Relaxed crystal structures

CuZn2O3 (P63/mmc), relaxed in r2SCAN:
{"group": "P6_3/mmc", "cell": {"a": 3.49, "c": 12.652}, "sites": [["Cu", "2c", "1/3", "2/3", 0.25], ["Zn", "4f", "1/3", "2/3", 0.5863], ["O", "2d", "1/3", "2/3", 0.75], ["O", "4f", "1/3", "2/3", 0.0861]]}

CuZn2O3 (P42/mmc), relaxed in r2SCAN:
{"group": "P4_2/mmc", "cell": {"a": 3.061, "c": 14.72}, "sites": [["Cu", "2c", 0, 0.5, 0], ["Zn", "4i", 0, 0.5, 0.3328], ["O", "4g", 0, 0, 0.0849], ["O", "2f", 0.5, 0.5, 0.25]]}

CuZn2O3 (Pm), relaxed in r2SCAN:
{"group": "Pm", "cell": {"a": 5.416, "b": 3.081, "c": 8.264, "beta": 99.9}, "sites": [["Cu", "1a", 0, 0, 0], ["Cu", "1b", 0.4991, 0.5, 0.0137], ["O", "1a", 0.7073, 0, 0.0911], ["O", "1a", 0.299, 0, 0.9184], ["O", "1a", 0.1842, 0, 0.2489], ["Zn", "1a", 0.8561, 0, 0.3232], ["O", "1b", 0.7238, 0.5, 0.425], ["Zn", "1b", 0.3543, 0.5, 0.3657], ["Zn", "1b", 0.9268, 0.5, 0.6522], ["O", "1b", 0.2672, 0.5, 0.5938], ["O", "1a", 0.8069, 0, 0.7657], ["Zn", "1a", 0.4389, 0, 0.7101]]}

CuZn2O3 (Cc), relaxed in r2SCAN:
{"group": "Cc", "cell": {"a": 5.183, "b": 10.285, "c": 5.195, "beta": 98.21}, "sites": [["Cu", "4a", 0, 0.0808, 0], ["Zn", "4a", 0.0062, 0.4196, -0.0028], ["Zn", "4a", 0.0099, 0.7478, -0.0066], ["O", "4a", 0.3796, 0.0839, 0.125], ["O", "4a", 0.3846, 0.4143, 0.115], ["O", "4a", 0.3906, 0.7512, 0.1133]]}

CuZn2O3 (Pm), relaxed in r2SCAN:
{"group": "Pm", "cell": {"a": 5.35, "b": 3.078, "c": 49.962, "beta": 92.01}, "sites": [["Cu", "1a", 0, 0, 0], ["Cu", "1a", 0.045, 0, 0.2686], ["Cu", "1a", 0.2269, 0, 0.2134], ["Cu", "1a", 0.4246, 0, 0.1605], ["Cu", "1a", 0.6174, 0, 0.1073], ["Cu", "1a", 0.8148, 0, 0.0544], ["Cu", "1b", 0.118, 0.5, 0.1075], ["Cu", "1b", 0.3109, 0.5, 0.0542], ["Cu", "1b", 0.5063, 0.5, 0.0029], ["Cu", "1b", 0.5437, 0.5, 0.2635], ["Cu", "1b", 0.7326, 0.5, 0.2136], ["Cu", "1b", 0.9239, 0.5, 0.1604], ["Zn", "1a", 0.07, 0, 0.3857], ["Zn", "1a", 0.105, 0, 0.5004], ["Zn", "1a", 0.1414, 0, 0.6144], ["Zn", "1a", 0.1783, 0, 0.728], ["Zn", "1a", 0.215, 0, 0.841], ["Zn", "1a", 0.241, 0, 0.95], ["Zn", "1a", 0.5454, 0, 0.314], ["Zn", "1a", 0.5803, 0, 0.4247], ["Zn", "1a", 0.6167, 0, 0.5379], ["Zn", "1a", 0.6535, 0, 0.6516], ["Zn", "1a", 0.691, 0, 0.7656], ["Zn", "1a", 0.7308, 0, 0.8805], ["Zn", "1b", 0.0534, 0.5, 0.3274], ["Zn", "1b", 0.0872, 0.5, 0.4433], ["Zn", "1b", 0.1231, 0.5, 0.5574], ["Zn", "1b", 0.1598, 0.5, 0.6712], ["Zn", "1b", 0.1967, 0.5, 0.7847], ["Zn", "1b", 0.2319, 0.5, 0.8967], ["Zn", "1b", 0.5619, 0.5, 0.3688], ["Zn", "1b", 0.5984, 0.5, 0.4812], ["Zn", "1b", 0.635, 0.5, 0.5947], ["Zn", "1b", 0.6722, 0.5, 0.7085], ["Zn", "1b", 0.7105, 0.5, 0.8228], ["Zn", "1b", 0.7502, 0.5, 0.9392], ["O", "1a", 0.1059, 0, 0.1767], ["O", "1a", 0.1293, 0, 0.0378], ["O", "1a", 0.1835, 0, 0.307], ["O", "1a", 0.2111, 0, 0.4229], ["O", "1a", 0.2477, 0, 0.5373], ["O", "1a", 0.2846, 0, 0.6511], ["O", "1a", 0.3002, 0, 0.1237], ["O", "1a", 0.3221, 0, 0.7647], ["O", "1a", 0.3261, 0, 0.9878], ["O", "1a", 0.3484, 0, 0.2499], ["O", "1a", 0.3621, 0, 0.8775], ["O", "1a", 0.4944, 0, 0.0704], ["O", "1a", 0.5484, 0, 0.1974], ["O", "1a", 0.6948, 0, 0.0177], ["O", "1a", 0.7029, 0, 0.3883], ["O", "1a", 0.7178, 0, 0.2802], ["O", "1a", 0.7366, 0, 0.5012], ["O", "1a", 0.7417, 0, 0.1441], ["O", "1a", 0.7728, 0, 0.6148], ["O", "1a", 0.8097, 0, 0.7287], ["O", "1a", 0.8474, 0, 0.8432], ["O", "1a", 0.8845, 0, 0.9595], ["O", "1a", 0.9132, 0, 0.2304], ["O", "1a", 0.9359, 0, 0.0912], ["O", "1b", 0.1936, 0.5, 0.3652], ["O", "1b", 0.2293, 0.5, 0.4802], ["O", "1b", 0.2661, 0.5, 0.5942], ["O", "1b", 0.3032, 0.5, 0.708], ["O", "1b", 0.3415, 0.5, 0.8213], ["O", "1b", 0.3852, 0.5, 0.9328], ["O", "1b", 0.6904, 0.5, 0.3327], ["O", "1b", 0.7191, 0.5, 0.4446], ["O", "1b", 0.7546, 0.5, 0.558], ["O", "1b", 0.7912, 0.5, 0.6718], ["O", "1b", 0.8283, 0.5, 0.7858], ["O", "1b", 0.8673, 0.5, 0.9011]]}

CuZn2O3 (P2/m), relaxed in r2SCAN:
{"group": "P2/m", "cell": {"a": 5.394, "b": 3.091, "c": 8.267, "beta": 101.41}, "sites": [["Cu", "1a", 0, 0, 0], ["Cu", "1e", 0.5, 0.5, 0], ["O", "2m", 0.7087, 0, 0.0932], ["O", "2m", 0.2077, 0, 0.2363], ["Zn", "2m", 0.5772, 0, 0.3047], ["O", "2n", 0.7526, 0.5, 0.4132], ["Zn", "2n", 0.0885, 0.5, 0.3464]]}

CuZn2O3 (Pm), relaxed in r2SCAN:
{"group": "Pm", "cell": {"a": 5.384, "b": 3.078, "c": 16.727, "beta": 98.98}, "sites": [["Cu", "1a", 0, 0, 0], ["Cu", "1a", 0.114, 0, 0.8306], ["Cu", "1b", 0.4849, 0.5, 0.9911], ["Cu", "1b", 0.625, 0.5, 0.8454], ["Zn", "1a", 0.4015, 0, 0.3567], ["Zn", "1a", 0.5637, 0, 0.6937], ["Zn", "1a", 0.813, 0, 0.1503], ["Zn", "1a", 0.962, 0, 0.4811], ["Zn", "1b", 0.0431, 0.5, 0.6548], ["Zn", "1b", 0.3168, 0.5, 0.1813], ["Zn", "1b", 0.4853, 0.5, 0.5273], ["Zn", "1b", 0.883, 0.5, 0.3119], ["O", "1a", 0.1569, 0, 0.121], ["O", "1a", 0.2813, 0, 0.9453], ["O", "1a", 0.3207, 0, 0.468], ["O", "1a", 0.4294, 0, 0.7959], ["O", "1a", 0.6848, 0, 0.036], ["O", "1a", 0.7729, 0, 0.3698], ["O", "1a", 0.8344, 0, 0.8869], ["O", "1a", 0.9324, 0, 0.7152], ["O", "1b", 0.2386, 0.5, 0.2956], ["O", "1b", 0.3967, 0.5, 0.6366], ["O", "1b", 0.6875, 0.5, 0.2021], ["O", "1b", 0.8566, 0.5, 0.5412]]}

CuZn2O3 (C2/c), relaxed in r2SCAN:
{"group": "C2/c", "cell": {"a": 10.23, "b": 5.028, "c": 5.961, "beta": 120}, "sites": [["Cu", "4a", 0, 0, 0], ["O", "4e", 0, 0.7122, 0.25], ["O", "8f", 0.1865, 0.1262, 0.2679], ["Zn", "8f", 0.1822, 0.4975, 0.8665]]}

CuZn2O3 (Imm2), relaxed in r2SCAN:
{"group": "Imm2", "cell": {"a": 2.846, "b": 8.535, "c": 5.006}, "sites": [["Cu", "2a", 0, 0, 0], ["Zn", "4d", 0, 0.3362, 0.0326], ["O", "2a", 0, 0, 0.4508], ["O", "4d", 0, 0.3366, 0.4456]]}

CuZn2O3 (P-4m2), relaxed in r2SCAN:
{"group": "P-4m2", "cell": {"a": 3.058, "c": 14.742}, "sites": [["O", "1a", 0, 0, 0], ["Cu", "2g", 0, 0.5, 0.0844], ["O", "2e", 0, 0, 0.1694], ["Zn", "2g", 0, 0.5, 0.7484], ["O", "2f", 0.5, 0.5, 0.3345], ["Zn", "2g", 0, 0.5, 0.4172], ["O", "1d", 0, 0, 0.5]]}

CuZn2O3 (P-4m2), relaxed in r2SCAN:
{"group": "P-4m2", "cell": {"a": 3.057, "c": 44.223}, "sites": [["Cu", "2g", 0, 0.5, 0.0281], ["Cu", "2g", 0, 0.5, 0.1407], ["Cu", "2g", 0, 0.5, 0.9156], ["Zn", "2g", 0, 0.5, 0.2516], ["Zn", "2g", 0, 0.5, 0.362], ["Zn", "2g", 0, 0.5, 0.4724], ["Zn", "2g", 0, 0.5, 0.5828], ["Zn", "2g", 0, 0.5, 0.6932], ["Zn", "2g", 0, 0.5, 0.8036], ["O", "1a", 0, 0, 0], ["O", "1d", 0, 0, 0.5], ["O", "2e", 0, 0, 0.0563], ["O", "2e", 0, 0, 0.1125], ["O", "2e", 0, 0, 0.169], ["O", "2e", 0, 0, 0.2792], ["O", "2e", 0, 0, 0.3896], ["O", "2f", 0.5, 0.5, 0.224], ["O", "2f", 0.5, 0.5, 0.3344], ["O", "2f", 0.5, 0.5, 0.4448]]}
